Relaxed point defects in SnGe6 (R-3)

Each is one defect in a periodic cell, named by the atoms that it adds and removes. Nearby atoms may have rearranged, and its site needn't be the most stable one. Unless it was free, the lattice is the bulk crystal's, which may come from another functional.

One interstitial Ge atom (Ge49Sn8, charge -4), loosely relaxed in r2SCAN+rVV10:
57
Lattice="-5.4091 -9.3688 0 5.4091 -9.3688 0 0 -6.2459 13.3407" pbc="T T T"
Ge 1.606 -8.094 1.137
Ge -2.455 -6.711 1.119
Ge 0.757 -3.955 1.088
Ge 2.318 -12.072 1.213
Ge -0.857 -14.658 1.25
Ge -1.53 -10.623 1.253
Sn -0.069 -18.733 1.357
Ge -2.364 -12.833 1.933
Ge 1.51 -14.282 1.974
Ge 0.833 -10.25 1.993
Sn -0.014 -6.259 2.014
Ge -1.628 -16.817 2.142
Ge 4.602 -11.745 2.11
Ge -3.023 -8.88 2.12
Ge 1.618 -14.373 4.444
Ge -2.443 -12.952 4.356
Ge 0.843 -10.15 4.428
Ge -1.592 -16.86 4.585
Ge 4.593 -11.621 4.552
Ge -3.093 -8.957 4.572
Sn 0.102 -6.28 4.794
Sn 0.004 -12.472 5.195
Ge 0.787 -16.515 5.283
Ge -3.882 -11.197 5.269
Ge 3.143 -9.796 5.305
Ge 3.824 -13.766 5.459
Ge -0.821 -8.639 5.528
Ge -2.858 -15.004 5.687
Ge 1.555 -7.596 7.215
Ge -3.83 -11.269 7.747
Ge 0.777 -16.413 7.761
Ge 2.873 -9.805 7.814
Ge 3.867 -13.868 7.93
Sn 0 -12.469 7.967
Ge -0.703 -8.474 8.078
Sn -0.054 -18.751 8.52
Ge 3.069 -16.079 8.643
Ge -4.657 -13.345 8.738
Ge -3.142 -15.248 8.772
Ge -0.75 -14.771 8.848
Ge 2.467 -12.073 8.772
Ge -1.665 -10.631 8.815
Ge 1.251 -9.255 9.724
Ge -3.549 -16.594 10.799
Ge 2.934 -16.118 11.109
Ge 0.631 -22.499 11.189
Sn -0.095 -18.624 11.299
Ge -0.712 -14.577 11.312
Ge 2.243 -12.058 11.26
Ge -1.586 -10.748 11.307
Ge 1.606 -14.28 12.038
Ge -2.433 -12.914 12.006
Ge 0.733 -10.209 11.96
Sn -0.106 -6.113 11.969
Ge -0.931 -20.907 12.149
Ge 2.382 -18.302 12.094
Ge -1.558 -16.663 12.176

One interstitial Ge atom (Ge49Sn8, charge -1, atomic moments summing to 0.5 μB), loosely relaxed in r2SCAN+rVV10:
57
Lattice="-5.4091 -9.3688 0 5.4091 -9.3688 0 0 -6.2459 13.3407" pbc="T T T"
Ge 1.562 -8.089 1.126
Ge -2.429 -6.669 1.085
Ge 0.898 -3.932 1.15
Ge -1.433 -10.8 1.248
Sn -0.118 -18.748 1.307
Ge -0.708 -14.861 1.254
Ge 2.352 -12.005 1.294
Ge -2.172 -13.063 1.917
Sn -0.022 -6.222 1.914
Ge 1.586 -14.209 1.958
Ge 0.836 -10.233 2.001
Ge 3.713 -7.518 2.171
Ge -0.74 -2.373 2.162
Ge 1.584 -17.134 2.722
Ge -3.36 -10.404 2.655
Ge 1.618 -14.314 4.444
Ge -2.387 -13.002 4.408
Ge 0.839 -10.157 4.463
Ge -1.56 -16.92 4.64
Ge 4.625 -11.588 4.633
Sn -0.019 -6.195 4.684
Ge -3.042 -8.964 4.831
Sn 0.01 -12.468 5.286
Ge 3.101 -9.783 5.345
Ge 0.78 -16.438 5.361
Ge -3.831 -11.255 5.377
Ge -2.975 -15.121 5.488
Ge 3.773 -13.704 5.502
Ge -0.712 -8.552 5.49
Ge 0.766 -16.351 7.831
Ge -3.775 -11.269 7.85
Ge 2.994 -9.839 7.804
Ge -3.074 -15.189 7.953
Ge 3.873 -13.797 7.959
Ge -0.798 -8.45 7.955
Sn -0.015 -12.459 8.056
Sn 0.04 -18.731 8.59
Ge 3.075 -16.012 8.676
Ge -4.592 -13.398 8.699
Ge 1.561 -8.044 8.679
Ge 2.447 -11.999 8.825
Ge -0.81 -14.785 8.864
Ge -1.608 -10.567 8.851
Ge 3.019 -16.071 11.141
Ge -4.563 -13.276 11.134
Ge 1.676 -8.138 11.139
Ge -0.788 -14.686 11.3
Ge 2.371 -12.069 11.287
Ge -1.492 -10.628 11.293
Sn 0.049 -18.729 11.351
Sn 0.083 -6.242 11.903
Ge 1.569 -14.284 12.007
Ge -2.282 -12.864 11.98
Ge 0.861 -10.259 12.028
Ge -0.749 -21.072 12.146
Ge -1.557 -16.85 12.149
Ge 2.476 -18.221 12.176

One interstitial Ge atom (Ge49Sn8, charge -3, atomic moments summing to 0.5 μB), loosely relaxed in r2SCAN+rVV10:
57
Lattice="-5.4091 -9.3688 0 5.4091 -9.3688 0 0 -6.2459 13.3407" pbc="T T T"
Ge 1.611 -8.09 1.138
Ge -2.461 -6.702 1.127
Ge 0.766 -3.917 1.083
Ge 2.308 -12.055 1.244
Ge -0.862 -14.651 1.257
Ge -1.546 -10.615 1.251
Sn -0.063 -18.718 1.373
Ge -2.363 -12.822 1.944
Ge 1.507 -14.269 1.985
Ge 0.814 -10.23 1.998
Sn -0.008 -6.23 1.964
Ge 4.601 -11.725 2.126
Ge -3.02 -8.863 2.133
Ge -1.631 -16.803 2.156
Ge -2.448 -12.945 4.37
Ge 0.827 -10.135 4.444
Ge 1.617 -14.354 4.454
Ge -1.596 -16.843 4.604
Ge 4.614 -11.609 4.569
Ge -3.106 -8.935 4.586
Sn 0.105 -6.231 4.732
Sn -0.006 -12.459 5.202
Ge 0.783 -16.492 5.297
Ge -3.863 -11.178 5.3
Ge 3.141 -9.789 5.277
Ge 3.823 -13.751 5.459
Ge -0.822 -8.57 5.485
Ge -2.879 -14.991 5.706
Ge 1.589 -7.702 7.192
Ge 0.785 -16.404 7.773
Ge -3.843 -11.276 7.777
Ge 2.914 -9.873 7.778
Ge 3.881 -13.876 7.93
Sn -0.018 -12.469 7.974
Ge -0.777 -8.523 8.012
Sn -0.047 -18.739 8.541
Ge 3.073 -16.082 8.652
Ge -3.128 -15.27 8.687
Ge -4.647 -13.364 8.75
Ge 2.453 -12.094 8.789
Ge -1.687 -10.659 8.837
Ge -0.744 -14.772 8.854
Ge 1.206 -9.28 9.666
Ge -3.53 -16.617 10.731
Ge 2.95 -16.124 11.12
Ge 0.646 -22.54 11.205
Sn -0.084 -18.637 11.318
Ge -0.716 -14.593 11.319
Ge 2.248 -12.059 11.276
Ge -1.588 -10.745 11.324
Ge 1.61 -14.288 12.033
Ge -2.428 -12.92 12.011
Ge 0.746 -10.191 11.954
Sn -0.072 -6.169 11.97
Ge 2.381 -18.29 12.119
Ge -0.914 -20.93 12.15
Ge -1.571 -16.684 12.164
